Relaxed structures: Fm-3m ZrN(100) on Fm-3m TbAs(100)

8 cells of ZrN(100) on 5 of TbAs(100), with [010] along [01-3]; the film is strained by +0.5% and +0.5% in the plane and +0.1% along its normal. The learned potential PET-MAD placed the film on the substrate, for up to three pairs of terminations. DFT then relaxed up to 6 Å on each side of the interface, with the rest of the substrate held and the rest of the film rigid, and the same atoms of each slab alone.

The interface (20 As, 48 N, 20 Tb and 48 Zr atoms), relaxed in r2SCAN+rVV10:
136
Lattice="4.1182 8.2364 0 -8.2364 4.1182 0 0 0 38.4" pbc="T T F"
As -0.001 0.005 7.603
As -4.119 4.123 7.603
As -0.001 4.123 7.603
As -4.119 8.241 7.603
As -0.001 8.241 7.603
Tb -2.062 2.065 7.743
Tb -6.18 6.183 7.743
Tb -2.062 6.183 7.743
Tb 2.056 6.183 7.743
Tb -2.062 10.301 7.743
Tb 0 0.003 10.536
Tb -4.119 4.122 10.536
Tb 0 4.122 10.536
Tb -4.119 8.24 10.536
Tb 0 8.24 10.536
As -2.062 2.062 10.565
As -6.18 6.181 10.565
As -2.062 6.181 10.565
As 2.056 6.181 10.565
As -2.062 10.299 10.565
Tb -2.052 2.095 13.443
As -8.227 4.117 13.419
Tb -2.064 6.145 13.441
Tb 2.037 6.175 13.438
As -4.126 8.244 13.419
As 0 8.239 13.412
Tb -2.037 10.302 13.437
As -4.125 4.115 13.476
As 0.009 4.126 13.479
Tb -6.176 6.181 13.456
Tb -8.169 4.157 16.147
Tb -4.18 8.208 16.149
Tb -0.008 8.234 16.156
As -1.973 2.04 16.392
Tb -4.046 4.003 16.358
Tb -0.057 4.237 16.373
As -2.141 6.194 16.385
As -6.167 6.18 16.54
As 2.047 6.277 16.492
As -2.048 10.206 16.494
Zr -1.526 2.507 19.177
N -3.606 3.659 19.167
N -0.428 4.571 19.154
Zr -2.507 5.718 19.169
Zr 1.663 3.564 19.286
Zr -5.696 4.665 19.294
Zr 0.622 6.653 19.296
Zr -0.527 9.817 19.303
N 0.487 1.495 19.361
N 2.661 5.612 19.443
N -4.52 6.734 19.359
N -1.453 7.748 19.352
Zr 3.599 7.659 19.43
N 1.551 8.716 19.363
Zr -3.502 8.805 19.422
N -2.565 10.852 19.451
N -1.521 2.559 21.466
N 1.599 3.582 21.491
N -5.628 4.647 21.494
Zr -0.488 4.595 21.548
N -2.506 5.671 21.464
N 0.57 6.672 21.498
N -3.543 8.756 21.55
N -0.477 9.793 21.499
Zr 0.535 1.573 21.601
Zr -3.54 3.638 21.552
Zr 2.581 5.611 21.641
Zr -4.561 6.66 21.599
Zr -1.456 7.682 21.601
N 3.636 7.709 21.553
Zr 1.548 8.781 21.604
Zr -2.488 10.848 21.644
N 0.561 1.541 23.863
Zr -1.498 2.57 23.863
N -3.557 3.6 23.863
Zr 1.591 3.6 23.863
Zr -5.616 4.63 23.863
N -0.469 4.63 23.863
Zr -2.528 5.659 23.863
N 2.62 5.659 23.863
N -4.587 6.689 23.863
Zr 0.561 6.689 23.863
N -1.498 7.718 23.863
Zr 3.65 7.718 23.863
Zr -3.557 8.748 23.863
N 1.591 8.748 23.863
Zr -0.469 9.777 23.863
N -2.528 10.807 23.863
Zr 0.561 1.541 26.155
N -1.498 2.57 26.155
Zr -3.557 3.6 26.155
N 1.591 3.6 26.155
N -5.616 4.63 26.155
Zr -0.469 4.63 26.155
N -2.528 5.659 26.155
Zr 2.62 5.659 26.155
Zr -4.587 6.689 26.155
N 0.561 6.689 26.155
Zr -1.498 7.718 26.155
N 3.65 7.718 26.155
N -3.557 8.748 26.155
Zr 1.591 8.748 26.155
N -0.469 9.777 26.155
Zr -2.528 10.807 26.155
Zr -1.499 2.57 28.427
Zr 1.59 3.599 28.427
Zr -5.617 4.629 28.427
Zr -2.528 5.658 28.427
Zr 0.56 6.688 28.427
Zr 3.649 7.717 28.427
Zr -3.558 8.747 28.427
Zr -0.469 9.776 28.427
N 0.562 1.541 28.459
N -3.556 3.6 28.459
N -0.468 4.629 28.459
N 2.621 5.659 28.459
N -4.586 6.688 28.459
N -1.497 7.718 28.459
N 1.591 8.748 28.459
N -2.527 10.807 28.459
Zr 0.562 1.542 30.606
Zr -3.556 3.601 30.606
Zr -0.467 4.63 30.606
Zr 2.621 5.66 30.606
Zr -4.586 6.69 30.606
Zr -1.497 7.719 30.606
Zr 1.592 8.749 30.606
Zr -2.526 10.808 30.606
N -1.495 2.572 30.805
N 1.594 3.602 30.805
N -5.613 4.631 30.805
N -2.525 5.661 30.805
N 0.564 6.691 30.805
N 3.653 7.72 30.805
N -3.554 8.75 30.805
N -0.466 9.779 30.805

The strained slab of Fm-3m ZrN(100) alone (48 N and 48 Zr atoms), relaxed in r2SCAN+rVV10:
96
Lattice="4.1182 8.2364 0 -8.2364 4.1182 0 0 0 25.6" pbc="T T F"
N 0.565 1.538 7.054
N -3.553 3.598 7.054
N -0.464 4.627 7.054
N 2.625 5.657 7.054
N -4.582 6.686 7.054
N -1.494 7.716 7.054
N 1.595 8.745 7.054
N -2.523 10.804 7.054
Zr -1.494 2.568 7.218
Zr 1.595 3.597 7.218
Zr -5.612 4.627 7.218
Zr -2.523 5.657 7.218
Zr 0.565 6.686 7.218
Zr 3.654 7.716 7.218
Zr -3.553 8.745 7.218
Zr -0.464 9.775 7.218
Zr 0.566 1.539 9.417
N -1.494 2.568 9.362
Zr -3.553 3.598 9.417
N 1.595 3.598 9.362
N -5.612 4.627 9.362
Zr -0.464 4.627 9.417
N -2.523 5.657 9.362
Zr 2.625 5.657 9.417
Zr -4.582 6.686 9.417
N 0.566 6.686 9.362
Zr -1.493 7.716 9.417
N 3.654 7.716 9.362
N -3.553 8.745 9.362
Zr 1.595 8.745 9.417
N -0.464 9.775 9.362
Zr -2.523 10.804 9.417
N 0.566 1.539 11.655
Zr -1.494 2.568 11.655
N -3.553 3.598 11.655
Zr 1.595 3.598 11.655
Zr -5.612 4.627 11.655
N -0.464 4.627 11.655
Zr -2.523 5.657 11.655
N 2.625 5.657 11.655
N -4.582 6.686 11.655
Zr 0.566 6.686 11.655
N -1.494 7.716 11.655
Zr 3.654 7.716 11.655
Zr -3.553 8.745 11.655
N 1.595 8.745 11.655
Zr -0.464 9.775 11.655
N -2.523 10.804 11.655
Zr 0.566 1.539 13.946
N -1.494 2.568 13.946
Zr -3.553 3.598 13.946
N 1.595 3.598 13.946
N -5.612 4.627 13.946
Zr -0.464 4.627 13.946
N -2.523 5.657 13.946
Zr 2.625 5.657 13.946
Zr -4.582 6.686 13.946
N 0.566 6.686 13.946
Zr -1.494 7.716 13.946
N 3.654 7.716 13.946
N -3.553 8.745 13.946
Zr 1.595 8.745 13.946
N -0.464 9.775 13.946
Zr -2.523 10.804 13.946
Zr -1.494 2.567 16.219
Zr 1.594 3.597 16.219
Zr -5.612 4.626 16.219
Zr -2.524 5.656 16.219
Zr 0.565 6.685 16.219
Zr 3.654 7.715 16.219
Zr -3.553 8.744 16.219
Zr -0.465 9.774 16.219
N 0.567 1.538 16.251
N -3.552 3.597 16.251
N -0.463 4.627 16.251
N 2.626 5.656 16.251
N -4.581 6.686 16.251
N -1.492 7.716 16.251
N 1.596 8.745 16.251
N -2.522 10.804 16.251
Zr 0.567 1.54 18.398
Zr -3.551 3.599 18.398
Zr -0.463 4.628 18.398
Zr 2.626 5.658 18.398
Zr -4.581 6.687 18.398
Zr -1.492 7.717 18.398
Zr 1.596 8.746 18.398
Zr -2.522 10.805 18.398
N -1.49 2.57 18.597
N 1.598 3.6 18.597
N -5.609 4.629 18.597
N -2.52 5.659 18.597
N 0.569 6.688 18.597
N 3.657 7.718 18.597
N -3.55 8.747 18.597
N -0.461 9.777 18.597
